Relaxed surfaces of NiOs9Zn2Cu6H2 (P3m1)

Miller indices refer to the conventional cell with roughly a = 2.7 Å, c = 38.1 Å. A slab's termination, or an adsorbate's site, needn't be the most stable one. Unless it was free, the lattice is the bulk crystal's, which may come from another functional.

A (0001) slab (6 Cu, 2 H, 1 Ni, 9 Os and 2 Zn atoms), relaxed in r2SCAN with the first 14 atoms held:
20
Lattice="2.7157 0 0 -1.3578 2.3518 0 0 0 51.1381" pbc="T T F"
Os 0 0 11.836
Os 0 1.568 13.999
Os 0 0 16.195
Os 0 1.568 18.35
Os 0 0 20.507
Os 0 1.568 22.711
Os 0 0 24.861
Os 0 1.568 26.976
Zn 0 0 29.191
Cu 1.358 0.784 31.234
Cu 0 1.568 33.197
Cu 0 0 35.156
Zn 1.358 0.784 37.19
Cu 0 0 39.225
H 1.358 0.784 6.939
Ni 0 0 7.663
Os 0 1.568 9.715
Cu 0 1.568 41.16
Cu 1.358 0.784 43.192
H 0 0 43.882

A (10-10) slab (30 Cu, 10 H, 5 Ni, 45 Os and 10 Zn atoms), relaxed in r2SCAN with the first 40 atoms held:
100
Lattice="2.7157 0 0 0 38.0891 0 0 0 27.707" pbc="T T F"
Cu 0 23.661 11.894
Zn 0 29.617 11.894
Cu 0 35.609 11.894
H 0 37.706 11.894
Ni 1.358 0.011 12.678
Os 1.358 4.262 12.678
Os 1.358 8.622 12.678
Os 1.358 12.934 12.678
Os 1.358 17.287 12.678
Zn 1.358 21.618 12.678
Cu 1.358 27.582 12.678
Cu 1.358 31.652 12.678
H 1.358 36.375 12.678
Os 0 2.155 13.462
Os 0 6.426 13.462
Os 0 10.777 13.462
Os 0 15.138 13.462
Os 0 19.403 13.462
Cu 0 25.624 13.462
Cu 0 33.607 13.462
Cu 1.358 23.661 14.245
Zn 1.358 29.617 14.245
Cu 1.358 35.609 14.245
H 1.358 37.706 14.245
Ni 0 0.011 15.029
Os 0 4.262 15.029
Os 0 8.622 15.029
Os 0 12.934 15.029
Os 0 17.287 15.029
Zn 0 21.618 15.029
Cu 0 27.582 15.029
Cu 0 31.652 15.029
H 0 36.375 15.029
Os 1.358 2.155 15.813
Os 1.358 6.426 15.813
Os 1.358 10.777 15.813
Os 1.358 15.138 15.813
Os 1.358 19.403 15.813
Cu 1.358 25.624 15.813
Cu 1.358 33.607 15.813
Zn 0 29.721 7.499
Cu 1.358 27.579 8.335
Cu 1.358 31.817 8.381
Cu 0 25.554 9.115
Cu 0 33.826 9.199
H 0 36.889 9.288
H 1.358 0.895 9.724
Zn 1.358 29.665 9.722
Cu 1.358 23.555 9.804
Cu 1.358 35.937 9.776
Zn 0 21.469 10.231
Ni 0 0.09 10.305
Os 0 4.276 10.42
Os 0 8.613 10.434
Os 0 12.946 10.44
Os 0 17.281 10.397
Cu 0 27.593 10.472
Cu 0 31.704 10.504
Os 1.358 2.156 11.11
Os 1.358 6.431 11.095
Os 1.358 10.777 11.079
Os 1.358 15.136 11.089
Os 1.358 19.376 11.104
Cu 1.358 25.619 11.243
Cu 1.358 33.678 11.256
Cu 0 23.618 16.512
Cu 0 35.683 16.586
H 0 37.732 16.599
Zn 0 29.642 16.733
Cu 1.358 27.618 17.194
Cu 1.358 31.673 17.223
Ni 1.358 0.024 17.379
Os 1.358 4.259 17.424
Os 1.358 8.619 17.427
Os 1.358 12.935 17.426
Os 1.358 17.291 17.42
Zn 1.358 21.591 17.392
H 1.358 36.432 17.367
Cu 0 25.644 17.922
Cu 0 33.679 17.965
Os 0 2.137 18.194
Os 0 6.425 18.197
Os 0 10.782 18.201
Os 0 15.14 18.2
Os 0 19.411 18.191
Cu 1.358 23.665 18.72
Cu 1.358 35.745 18.965
H 1.358 37.646 18.993
Os 0 4.252 19.811
Os 0 8.629 19.779
Os 0 12.936 19.78
Os 0 17.316 19.806
Ni 0 37.971 19.794
H 0 36.225 19.944
Zn 0 21.785 19.953
Os 1.358 2.061 20.335
Os 1.358 19.486 20.341
Os 1.358 6.43 20.423
Os 1.358 15.132 20.426
Os 1.358 10.78 20.461

A (10-12) slab (30 Cu, 10 H, 5 Ni, 45 Os and 10 Zn atoms), relaxed in r2SCAN with the first 41 atoms held:
100
Lattice="2.7157 0 0 0 38.3784 0 0 0 27.6615" pbc="T T F"
Cu 1.358 34.86 11.565
H 1.358 36.941 11.822
Os 0 5.417 11.879
Os 1.358 11.972 11.898
Cu 1.358 24.758 11.897
Cu 0 30.836 11.858
Os 0 9.735 12.412
Os 1.358 16.292 12.432
Cu 0 22.714 12.435
H 0 35.524 12.437
Ni 0 37.236 12.649
Os 0 14.063 12.946
Cu 1.358 32.681 12.876
Zn 1.358 20.59 12.963
Os 0 3.077 13.17
Zn 0 28.625 13.165
Os 0 18.296 13.469
Os 1.358 0.889 13.689
Os 0 7.404 13.704
Cu 1.358 26.51 13.694
Cu 0 34.571 13.899
Os 1.358 5.129 14.213
Os 0 11.684 14.232
Cu 0 24.47 14.232
Cu 1.358 30.548 14.192
H 0 36.653 14.156
Os 1.358 9.446 14.746
Os 0 16.004 14.766
Cu 1.358 22.426 14.769
H 1.358 35.236 14.771
Ni 1.358 36.948 14.983
Cu 0 32.393 15.21
Os 1.358 13.775 15.28
Zn 0 20.302 15.297
Os 1.358 2.789 15.504
Zn 1.358 28.336 15.499
Os 1.358 18.008 15.803
Os 0 0.601 16.023
Os 1.358 7.116 16.038
Cu 0 26.221 16.028
Cu 1.358 34.283 16.233
Cu 0 31.726 7.892
H 0 0.679 8.175
Os 0 3.688 8.582
Zn 0 29.13 8.651
Cu 1.358 33.572 8.793
Os 1.358 1.517 9.025
Os 0 7.975 9.127
H 1.358 36.569 9.086
Cu 1.358 27 9.329
Os 1.358 5.741 9.523
Cu 0 35.567 9.516
Os 0 12.262 9.677
Cu 0 24.918 9.82
Cu 1.358 31.078 9.755
Os 1.358 10.04 10.047
Os 0 16.567 10.167
Cu 1.358 22.845 10.323
Ni 1.358 37.6 10.336
Zn 0 20.733 10.497
Os 1.358 14.356 10.592
Cu 0 32.997 10.73
Os 1.358 3.412 10.834
Zn 1.358 28.881 10.964
Os 1.358 18.561 11.13
Os 0 1.172 11.311
Os 1.358 7.712 11.357
Cu 0 26.781 11.485
Cu 1.358 24.192 16.45
Cu 0 30.282 16.436
H 1.358 36.27 16.432
Os 0 4.833 16.566
Os 1.358 11.389 16.609
Cu 0 22.116 16.99
Os 0 9.15 17.104
Os 1.358 15.71 17.139
H 0 34.932 17.15
Ni 0 36.609 17.243
Cu 1.358 32.167 17.449
Zn 1.358 19.989 17.638
Os 0 13.478 17.651
Zn 0 28.154 17.84
Os 0 2.467 17.887
Cu 1.358 26.065 18.139
Os 1.358 0.258 18.21
Os 0 17.721 18.161
Os 0 6.82 18.396
Cu 0 23.998 18.566
Cu 0 34.152 18.699
Os 1.358 4.568 18.778
Os 0 11.093 18.942
H 1.358 33.135 18.916
Cu 1.358 21.926 19.167
Os 1.358 8.868 19.348
Ni 1.358 36.339 19.259
Os 0 15.445 19.509
Os 1.358 13.199 19.858
H 0 35.578 19.857
Zn 0 19.872 20.164
Os 1.358 17.537 20.305

A (10-11) slab (30 Cu, 10 H, 5 Ni, 45 Os and 10 Zn atoms), relaxed in r2SCAN with the first 48 atoms held:
100
Lattice="2.7157 0 0 1.3578 38.1616 0 0 0 28.4918" pbc="T T F"
H 1.358 37.393 11.475
Os 1.358 14.771 11.649
Cu 2.716 27.24 11.634
Os 1.358 19.028 11.912
Cu 2.716 31.301 11.885
H 2.716 36.016 12.176
Cu 1.358 25.237 12.296
Ni 2.716 37.738 12.282
Os 1.358 3.82 12.544
Os 1.358 8.171 12.813
Cu 1.358 33.205 12.788
Cu 2.716 23.23 12.957
Os 1.358 12.475 13.079
Os 2.716 1.667 13.197
Os 1.358 16.82 13.347
Zn 2.716 29.174 13.324
Os 2.716 5.931 13.46
Zn 1.358 21.142 13.614
Os 2.716 10.273 13.728
Cu 2.716 35.154 13.693
H 2.716 37.248 13.823
Os 2.716 14.626 13.997
Cu 1.358 27.095 13.981
Cu 1.358 31.157 14.232
Os 2.716 18.883 14.26
H 1.358 35.871 14.523
Cu 2.716 25.092 14.643
Ni 1.358 37.593 14.629
Os 2.716 3.675 14.891
Cu 2.716 33.06 15.135
Os 2.716 8.026 15.16
Cu 1.358 23.085 15.305
Os 2.716 12.33 15.426
Os 1.358 1.522 15.544
Os 2.716 16.675 15.694
Zn 1.358 29.029 15.672
Os 1.358 5.786 15.807
Zn 2.716 20.997 15.961
Cu 1.358 35.009 16.041
Os 1.358 10.128 16.075
H 1.358 37.103 16.17
Os 1.358 14.481 16.344
Cu 2.716 26.95 16.329
Os 1.358 18.738 16.607
Cu 2.716 31.012 16.579
H 2.716 35.726 16.871
Cu 1.358 24.947 16.99
Ni 2.716 37.448 16.977
Cu 2.715 31.943 7.868
Cu 1.357 33.835 8.675
Zn 2.715 29.444 8.765
H 1.358 36.815 8.791
Cu 2.715 35.865 9.274
H 1.358 0.679 9.374
Cu 1.358 27.336 9.512
Cu 1.358 31.465 9.789
Ni 1.357 38.008 9.912
Cu 2.715 25.27 10.184
Os 2.716 3.983 10.29
Os 2.715 8.304 10.572
Cu 2.715 33.462 10.668
Os 2.715 12.628 10.849
Cu 1.358 23.244 10.833
Os 1.357 1.825 10.856
Os 1.358 6.087 11.1
Os 2.716 16.965 11.084
Zn 2.716 21.149 11.142
Zn 1.358 29.308 11.09
Os 1.358 10.423 11.349
Cu 1.358 35.419 11.378
Os 1.358 3.522 17.281
Cu 1.358 32.97 17.336
Os 1.357 7.874 17.552
Cu 2.716 22.905 17.562
Os 1.358 12.183 17.818
Os 2.715 1.353 17.917
Zn 2.716 28.969 18.042
Os 1.358 16.528 18.081
Os 2.715 5.636 18.187
Zn 1.358 20.826 18.321
Cu 2.716 34.996 18.429
Os 2.716 9.984 18.46
Cu 1.358 26.918 18.477
H 2.716 36.88 18.553
Os 2.716 14.334 18.728
Os 2.715 18.596 18.977
Cu 2.716 24.876 19.08
H 1.358 35.415 19.432
Ni 1.358 37.173 19.374
Os 2.715 3.366 19.661
Cu 1.358 22.84 19.75
Os 2.716 7.737 19.901
Os 1.358 1.148 20.051
Os 2.715 12.038 20.168
Os 1.357 5.502 20.41
Os 2.715 16.413 20.464
Os 1.358 9.844 20.714
Os 1.357 14.193 20.948
Zn 2.716 20.869 20.865
Os 1.358 18.549 21.127

A (10-13) slab (30 Cu, 10 H, 5 Ni, 45 Os and 10 Zn atoms), relaxed in r2SCAN with the first 40 atoms held:
100
Lattice="2.7157 0 0 1.3578 38.737 0 0 0 27.1585" pbc="T T F"
Cu 2.716 27.121 11.437
Os 2.716 10.025 11.46
Os 2.716 3.334 11.815
Os 1.358 16.57 11.875
Cu 1.358 25.053 11.852
Cu 1.358 35.156 12.128
Os 1.358 1.119 12.202
Cu 2.716 31.122 12.179
Os 2.716 14.313 12.254
Cu 2.716 22.98 12.265
H 1.358 37.218 12.51
Os 2.716 7.621 12.609
Zn 1.358 20.828 12.664
Os 1.358 5.319 12.98
Os 2.716 18.508 13.031
H 2.716 35.766 13.039
Zn 2.716 28.836 13.35
Cu 1.358 32.902 13.306
Os 2.716 11.861 13.394
Ni 2.716 37.463 13.353
Cu 1.358 26.693 13.75
Os 1.358 9.597 13.772
Os 1.358 2.906 14.127
Os 2.716 16.142 14.187
Cu 2.716 24.624 14.164
Cu 2.716 34.727 14.441
Os 2.716 0.691 14.514
Cu 1.358 30.694 14.491
Os 1.358 13.885 14.567
Cu 1.358 22.552 14.577
H 2.716 36.79 14.823
Os 1.358 7.193 14.921
Zn 2.716 20.399 14.976
Os 2.716 4.891 15.292
Os 1.358 18.079 15.344
H 1.358 35.338 15.351
Cu 2.716 32.474 15.618
Os 1.358 11.433 15.707
Zn 1.358 28.407 15.662
Ni 1.358 37.034 15.666
H 2.715 1.234 6.69
Os 2.715 4.23 7.266
H 2.715 37.335 7.477
Os 1.357 2.037 7.573
Cu 1.357 36.408 8.011
Os 2.715 8.48 8.068
Cu 2.715 31.978 8.121
Os 1.357 6.228 8.325
Ni 2.715 38.414 8.734
Zn 2.715 29.519 8.828
Os 2.715 12.718 8.879
Cu 1.357 33.855 8.955
Os 1.358 10.479 9.117
Cu 1.358 27.404 9.346
Os 1.358 3.816 9.495
Os 2.716 16.984 9.629
Os 2.715 1.553 9.836
Cu 2.715 25.303 9.766
Os 1.358 14.754 9.92
Cu 2.715 35.656 9.932
Cu 1.357 31.475 10.049
H 2.715 37.584 10.138
Zn 2.716 21.116 10.214
Cu 1.358 23.228 10.165
Os 1.358 8.079 10.28
Os 2.716 5.763 10.641
Os 1.358 18.914 10.714
H 1.357 36.247 10.798
Ni 1.357 37.919 11.013
Os 1.358 12.299 11.075
Zn 1.358 29.232 11.141
Cu 2.715 33.329 11.096
Cu 2.716 26.311 15.933
Os 2.716 9.167 16.098
Cu 1.358 24.238 16.335
Os 2.716 2.474 16.482
Os 1.358 15.707 16.536
Os 1.358 0.291 16.718
Cu 2.716 30.232 16.681
Cu 2.716 22.122 16.767
Os 2.716 13.446 16.906
Cu 1.358 34.444 16.92
H 1.358 36.329 17.185
Os 2.715 6.767 17.251
Zn 1.358 19.952 17.288
Os 1.358 4.51 17.502
Cu 1.358 32.043 17.591
Os 2.716 17.651 17.679
Ni 2.716 36.794 17.784
H 2.716 34.967 17.874
Os 2.716 10.993 18.043
Zn 2.716 28.069 17.988
Cu 1.358 25.988 18.078
Os 1.358 8.753 18.326
Cu 2.716 23.904 18.438
Os 2.716 15.296 18.885
Cu 1.358 21.794 18.928
Os 1.358 13.032 19.091
Os 1.358 17.337 19.806
Zn 2.716 19.679 19.8

A (01-11) slab (30 Cu, 10 H, 5 Ni, 45 Os and 10 Zn atoms), relaxed in r2SCAN with the first 42 atoms held:
100
Lattice="2.7157 0 0 -1.3578 38.1616 0 0 0 27.3922" pbc="T T F"
Os 0 13.199 11.348
Cu 1.358 25.913 11.348
H 0 38.021 11.386
Cu 0 35.927 11.515
Os 0 8.895 11.614
Os 1.358 19.705 11.732
Os 0 4.544 11.882
Zn 0 29.947 11.885
Os 1.358 15.447 11.995
Ni 0 0.301 12.144
Os 1.358 11.094 12.263
Cu 0 24.003 12.252
H 1.358 36.741 12.251
Os 1.358 6.752 12.531
Cu 1.358 32.026 12.542
Os 1.358 2.489 12.795
Cu 1.358 27.965 12.793
Zn 1.358 22.011 13.16
Cu 0 34.026 13.204
Os 1.358 17.689 13.427
H 0 0.004 13.734
Os 1.358 13.344 13.695
Cu 0 26.058 13.696
Cu 1.358 36.072 13.863
Os 1.358 9.04 13.961
Os 0 19.85 14.079
Os 1.358 4.689 14.23
Zn 1.358 30.092 14.232
Os 0 15.592 14.342
Ni 1.358 0.446 14.492
Os 0 11.239 14.611
Cu 1.358 24.148 14.599
H 0 36.885 14.598
Os 0 6.897 14.879
Cu 0 32.171 14.889
Os 0 2.634 15.142
Cu 0 28.11 15.14
Zn 0 22.156 15.507
Cu 1.358 34.171 15.551
Os 0 17.834 15.774
Os 0 13.489 16.043
Cu 1.358 26.203 16.043
Zn 0 29.842 7.482
Cu 1.358 31.967 8.247
Cu 1.358 27.761 8.411
Os 1.358 17.356 8.77
H 0 37.056 8.829
Cu 0 34.007 8.946
H 0 1.005 9.141
Os 1.358 13.065 9.106
Cu 0 25.781 9.247
Os 1.358 8.749 9.377
Os 0 19.454 9.432
Cu 1.358 36.141 9.38
Os 1.358 4.419 9.629
Os 0 15.275 9.632
Zn 1.358 29.892 9.711
Ni 1.357 0.237 9.77
Os 0.001 10.951 9.889
Cu 1.358 23.838 10.095
Os 0.001 6.612 10.169
Os -0.001 2.345 10.448
Cu 0 31.958 10.374
Zn -0.001 21.831 10.648
Cu 0 27.863 10.562
Cu 1.358 33.967 11.003
Os 0 17.543 11.067
H 1.358 0.174 16.081
Cu 0 36.292 16.195
Os 0 9.185 16.35
Os 1.358 19.975 16.462
Os 0 4.835 16.619
Os 1.358 15.74 16.708
Zn 0 30.275 16.704
Ni 0 0.604 16.835
Cu 0 24.264 16.837
H 1.358 37.087 16.929
Os 1.358 11.393 16.98
Cu 1.358 32.329 17.077
Os 1.358 7.043 17.256
Cu 1.358 28.288 17.294
Os 1.358 2.764 17.519
Cu 0 34.376 17.694
Zn 1.358 22.287 17.758
Cu 0 26.369 18.135
Os 1.358 17.985 18.184
Os 1.357 13.624 18.415
H 0 0.238 18.476
Cu 1.358 36.501 18.564
Os 1.358 9.342 18.696
Os 0 20.141 18.685
Os 0 15.845 18.931
Os 1.358 4.973 19.004
Cu 1.358 24.449 19.022
Os 0 11.53 19.245
Ni 1.358 0.612 19.255
Os -0.001 7.186 19.477
H 0 37.041 19.512
Os 0 2.817 19.66
Zn 0 22.44 19.981

A (01-12) slab (30 Cu, 10 H, 5 Ni, 45 Os and 10 Zn atoms), relaxed in r2SCAN with the first 38 atoms held:
100
Lattice="2.7157 0 0 0 38.3784 0 0 0 26.8254" pbc="T T F"
Cu 0 36.109 11.169
Zn 0 22.031 11.327
Ni 1.358 0.299 11.642
Os 0 6.762 11.633
Cu 1.358 26.103 11.614
Os 0 17.734 11.858
Zn 0 30.162 11.903
H 1.358 36.965 11.853
Os 0 2.523 12.157
Os 0 13.413 12.392
Os 1.358 19.93 12.377
Cu 1.358 32.278 12.432
Cu 0 24.252 12.633
Os 0 9.133 12.92
Os 1.358 15.696 12.9
Cu 1.358 28.239 12.931
Cu 0 34.315 12.97
H 1.358 0.1 13.246
Os 1.358 11.368 13.434
Os 0 4.807 13.455
Cu 1.358 36.397 13.503
Zn 1.358 22.319 13.662
Cu 0 26.392 13.949
Ni 0 0.587 13.976
Os 1.358 7.05 13.967
Os 1.358 18.022 14.192
Zn 1.358 30.45 14.237
H 0 37.254 14.187
Os 1.358 2.811 14.491
Os 1.358 13.701 14.726
Os 0 20.218 14.711
Cu 0 32.566 14.766
Cu 1.358 24.54 14.967
Os 0 15.984 15.234
Os 1.358 9.422 15.254
Cu 0 28.527 15.265
Cu 1.358 34.603 15.304
H 0 0.388 15.58
Os 0 17.138 7.23
Zn 0 29.804 7.511
Os 0 12.848 7.811
Os 1.358 19.282 7.765
Cu 1.358 31.965 8.148
Os 1.358 15.093 8.198
Os 0 8.549 8.348
H 0 37.078 8.408
H 1.358 0.845 8.59
Cu 1.358 27.788 8.56
Os 1.358 10.783 8.716
Cu 0 34.043 8.719
Os 0 4.254 8.873
Zn 1.358 21.745 8.986
Cu 1.358 36.2 9.019
Ni 0 0.105 9.259
Os 1.358 6.471 9.277
Os 1.358 17.437 9.496
Cu 0 25.861 9.504
Zn 1.358 29.98 9.739
Os 1.358 2.24 9.83
Os 1.358 13.115 10.033
Os 0 19.634 10.019
Cu 0 32.081 10.272
Cu 1.358 23.945 10.384
Os 0 15.393 10.534
Os 1.358 8.834 10.567
Cu 0 28.001 10.71
Cu 1.358 34.123 10.775
H 0 38.128 10.855
Os 1.358 4.538 11.118
Os 0 11.072 11.064
Os 1.358 5.097 15.829
Os 0 11.66 15.778
Cu 0 36.759 15.817
Zn 0 22.573 15.94
Cu 1.358 26.652 16.128
Ni 1.358 0.887 16.299
Os 0 7.346 16.321
H 1.358 37.595 16.505
Os 0 18.31 16.568
Zn 0 30.793 16.701
Os 0 3.087 16.854
Os 1.358 20.477 16.942
Cu 1.358 32.864 16.944
Os 0 13.982 17.078
Cu 0 24.734 17.099
Cu 1.358 28.828 17.355
Cu 0 34.945 17.434
Os 1.358 16.224 17.459
Os 0 9.724 17.609
H 1.358 0.628 17.961
Os 1.358 11.937 18.031
Os 0 5.388 18.196
Zn 1.358 22.702 18.248
Cu 0 26.965 18.22
Cu 1.358 37.12 18.173
Os 1.358 7.628 18.53
Ni 0 1.051 18.718
Os 1.358 3.279 18.988
Cu 1.358 25.074 19.069
H 0 37.717 19.087

A (01-13) slab (30 Cu, 10 H, 5 Ni, 45 Os and 10 Zn atoms), relaxed in r2SCAN with the first 40 atoms held:
100
Lattice="2.7157 0 0 -1.3578 38.737 0 0 0 27.157" pbc="T T F"
Os 0 11.168 11.459
Cu 1.358 32.407 11.511
Os 0 17.855 11.815
Os 1.358 4.62 11.875
Cu 0 34.473 11.926
H 1.358 38.646 11.95
Os 1.358 20.078 12.2
Cu 0 24.408 12.196
Os 0 6.89 12.252
Cu 1.358 28.406 12.252
Cu 1.358 36.584 12.332
Ni 1.358 0.439 12.649
Os 0 13.574 12.608
Os 0 2.69 13.03
Os 1.358 15.884 12.977
H 0 37.48 12.963
Zn 1.358 22.541 13.339
Os 0 9.334 13.393
Cu 0 26.623 13.38
Zn 1.358 30.692 13.424
Os 1.358 11.596 13.772
Cu 0 32.835 13.824
Os 1.358 18.283 14.127
Os 0 5.048 14.187
Cu 1.358 34.901 14.238
H 1.358 0.337 14.263
Os 0 20.507 14.513
Cu 1.358 24.836 14.508
Os 1.358 7.318 14.564
Cu 0 28.834 14.565
Cu 0 37.012 14.645
Os 1.358 14.003 14.92
Ni 0 0.867 14.962
Os 1.358 3.118 15.342
Os 0 16.312 15.29
H 1.358 37.908 15.276
Os 1.358 9.763 15.706
Zn 0 22.969 15.651
Cu 1.358 27.052 15.692
Zn 0 31.12 15.736
Os 0 16.97 7.23
Os 1.357 19.143 7.632
Os 0 12.725 8.076
Cu 1.357 27.627 8.196
Os 1.358 14.988 8.322
Zn 1.357 21.676 8.708
Os 0 8.479 8.872
Zn 1.358 30.088 8.908
Os 1.358 10.725 9.113
Cu 0 25.8 9.141
Cu 0 32.207 9.43
Os 1.358 17.406 9.473
H 1.358 37.36 9.542
H 1.358 0.767 9.588
Os 0 4.215 9.652
Os 1.358 6.455 9.924
Os 0 19.627 9.858
Cu 1.358 34.318 9.891
Cu 1.358 23.942 10.033
Cu 0 28.113 10.132
Cu 0 36.496 10.175
Ni 0 0.076 10.304
Os 1.358 13.131 10.28
Os 0 15.436 10.637
Os 1.357 2.256 10.721
Zn 0 22.074 11.021
Os 1.358 8.897 11.07
Cu 1.358 26.218 11.203
Zn 0 30.32 11.226
Cu 1.358 33.25 16.023
Os 0 12.03 16.098
Cu 0 35.346 16.442
Os 1.358 5.482 16.539
Os 0.001 18.718 16.48
H 0 0.791 16.572
Os 1.358 20.907 16.722
Cu 0 25.182 16.658
Cu 1.358 29.295 16.765
Os 0 7.756 16.898
Cu 1.358 37.517 16.927
Ni 1.357 1.311 17.268
Os 0 14.427 17.252
Os 1.358 16.689 17.495
H 0 38.39 17.558
Os 0 3.538 17.685
Cu 0 27.475 17.744
Zn 1.357 23.184 17.936
Os 0 10.207 18.04
Zn 1.358 31.517 18.039
Cu 0 33.62 18.174
Os 1.358 12.443 18.329
Cu 1.358 25.591 18.611
Cu 1.358 35.736 18.566
H 1.358 1.131 18.939
Os 0 5.911 18.888
Os 1.358 8.17 19.084
Cu 0 37.982 19.242
Ni 0 1.605 19.662
Os 1.358 3.85 19.803
H 1.358 38.639 20.116

A (01-13) slab (30 Cu, 10 H, 5 Ni, 45 Os and 10 Zn atoms), relaxed in r2SCAN with the first 35 atoms held:
100
Lattice="2.7157 0 0 -1.3578 38.737 0 0 0 25.6333" pbc="T T F"
Os 1.358 6.462 10.728
Cu 0 27.978 10.729
Cu 0 36.155 10.808
Ni 0 0.011 11.125
Os 1.358 13.146 11.084
H 1.358 37.051 11.44
Os 1.358 2.261 11.506
Os 0 15.456 11.454
Zn 0 22.113 11.815
Os 1.358 8.906 11.87
Cu 1.358 26.195 11.856
Zn 0 30.263 11.9
Os 0 11.168 12.248
Cu 1.358 32.407 12.3
Os 0 17.855 12.604
Os 1.358 4.62 12.664
Cu 0 34.473 12.715
H 1.358 38.646 12.739
Os 0 6.89 13.04
Os 1.358 20.078 12.989
Cu 0 24.408 12.984
Cu 1.358 28.406 13.041
Cu 1.358 36.584 13.121
Ni 1.358 0.439 13.438
Os 0 13.574 13.397
Os 0 2.69 13.818
Os 1.358 15.884 13.766
H 0 37.48 13.752
Zn 1.358 22.541 14.127
Os 0 9.334 14.182
Cu 0 26.623 14.169
Zn 1.358 30.692 14.212
Os 1.358 11.596 14.56
Cu 0 32.835 14.612
Os 1.358 18.283 14.916
Os 1.358 8.04 7.312
Zn 0 21.19 7.434
Zn 0 29.698 7.51
Os 0 10.241 7.696
Cu 1.358 25.396 7.714
H 0 0.377 8.035
H 0 36.964 7.99
Os 1.358 3.802 8.121
Os 0 16.969 8.051
Cu 1.358 31.856 8.05
Os 1.358 19.153 8.339
Os 0 6.044 8.401
Cu 1.358 27.709 8.54
Cu 0 33.956 8.491
Cu 0 23.548 8.601
Cu 1.358 36.123 8.65
Os 0 12.724 8.812
Ni 0 38.417 8.751
Os 1.358 14.971 9.118
Os 0 1.842 9.206
Os 0 8.488 9.542
Zn 1.358 21.687 9.606
Cu 0 25.826 9.689
Zn 1.358 29.925 9.74
Os 1.358 10.747 9.914
Cu 0 32.073 10.156
Os 0 4.2 10.34
Os 1.358 17.388 10.27
H 0 38.153 10.367
Cu 1.358 34.148 10.535
Os 0 19.61 10.632
Cu 1.358 23.992 10.79
Cu 1.358 34.964 14.926
H 1.358 0.374 15.048
Os 0 5.055 15.015
Cu 1.358 24.737 15.2
Cu 0 28.87 15.187
Os 0 20.511 15.346
Os 1.358 7.333 15.375
Cu 0 37.143 15.404
Os 1.358 13.985 15.716
Ni 0 0.894 15.752
Os 0 16.269 16.107
H 1.358 37.987 16.067
Os 1.358 3.117 16.164
Cu 1.358 27.09 16.216
Os 1.358 9.799 16.521
Zn 0 31.252 16.684
Cu 1.358 33.335 16.714
Zn 0 22.989 16.78
Os 0 12.019 16.854
Cu 0 35.41 17.079
Cu 0 25.356 17.163
Cu 1.358 29.291 17.209
Os 0 18.671 17.269
H 0 0.749 17.428
Os 1.358 5.487 17.363
Os 1.358 20.855 17.494
Os 0 7.741 17.55
Cu 1.358 37.597 17.754
Os 0 14.482 17.939
Ni 1.358 1.192 18.167
Os 0 3.428 18.282
Os 1.358 16.694 18.339
H 0 38.241 18.63

A (10-14) slab (30 Cu, 10 H, 5 Ni, 45 Os and 10 Zn atoms), relaxed in r2SCAN with the first 47 atoms held:
100
Lattice="2.7157 0 0 0 39.2336 0 0 0 27.999" pbc="T T F"
Zn 0 18.731 11.446
Os 1.358 9.737 11.647
Cu 1.358 29.036 11.569
Os 1.358 16.394 11.676
Cu 0 33.066 11.756
Os 0 0.755 11.851
Os 0 7.455 11.891
Os 1.358 37.754 12.107
H 0 35.102 12.259
Zn 1.358 26.685 12.603
Os 1.358 13.964 12.691
H 1.358 33.622 12.701
Cu 0 30.747 12.799
Os 0 4.987 12.896
Os 0 11.689 12.937
Cu 0 24.522 12.876
Os 1.358 2.667 13.131
Ni 1.358 35.297 13.115
Cu 1.358 22.433 13.168
Cu 0 20.339 13.458
Zn 1.358 18.167 13.729
Os 0 9.173 13.93
Cu 0 28.473 13.852
Os 0 15.83 13.959
Cu 1.358 32.502 14.04
Os 1.358 0.191 14.134
Os 1.358 6.891 14.174
Os 0 37.19 14.39
H 1.358 34.538 14.543
Zn 0 26.121 14.886
Os 0 13.4 14.974
H 0 33.058 14.984
Cu 1.358 30.183 15.082
Os 1.358 4.423 15.18
Os 1.358 11.125 15.22
Cu 1.358 23.958 15.159
Os 0 2.103 15.414
Ni 0 34.733 15.398
Cu 0 21.869 15.451
Cu 1.358 19.775 15.741
Zn 0 17.604 16.012
Cu 1.358 27.909 16.135
Os 1.358 8.609 16.214
Os 1.358 15.266 16.243
Cu 0 31.938 16.323
Os 0 38.86 16.418
Os 0 6.327 16.457
H 0 38.199 6.607
H 1.358 35.516 7.228
Os 0 1.918 7.361
Os 1.358 38.945 7.541
Cu 0 34.563 7.71
Os 0 6.113 8.415
Os 1.358 3.846 8.537
Cu 0 31.927 8.647
Ni 1.358 36.517 8.553
Os 0 10.297 9.481
Os 1.358 1.372 9.564
Os 1.358 8.047 9.579
Cu 0 29.565 9.56
Cu 1.358 33.729 9.586
Os 0 38.327 9.769
H 1.358 35.617 9.91
Zn 0 27.121 10.325
Os 0 14.524 10.482
H 0 34.237 10.498
Os 1.358 5.581 10.597
Os 1.358 12.272 10.637
Cu 1.358 31.311 10.635
Os 0 3.248 10.822
Cu 1.358 24.969 10.779
Ni 0 35.893 10.805
Cu 0 22.868 11.084
Cu 1.358 20.802 11.355
Os 1.358 36.661 16.564
H 0 33.881 16.87
Cu 0 29.645 17.144
Zn 1.358 25.563 17.152
Os 1.358 12.827 17.293
Cu 0 23.453 17.312
H 1.358 32.463 17.311
Os 0 3.858 17.477
Os 0 10.549 17.529
Ni 1.358 34.338 17.464
Os 1.358 1.586 17.592
Cu 1.358 21.362 17.595
Cu 0 19.225 17.902
Cu 0 27.384 18.174
Zn 1.358 17.024 18.294
Os 0 8.031 18.515
Os 0 14.703 18.55
Os 1.358 5.778 18.661
Cu 1.358 23.027 19.431
Zn 0 25.124 19.423
Os 0 12.281 19.615
Os 1.358 10.007 19.684
Cu 0 20.919 19.672
Cu 1.358 18.776 20.037
Os 1.358 14.264 20.654
Zn 0 16.607 20.782
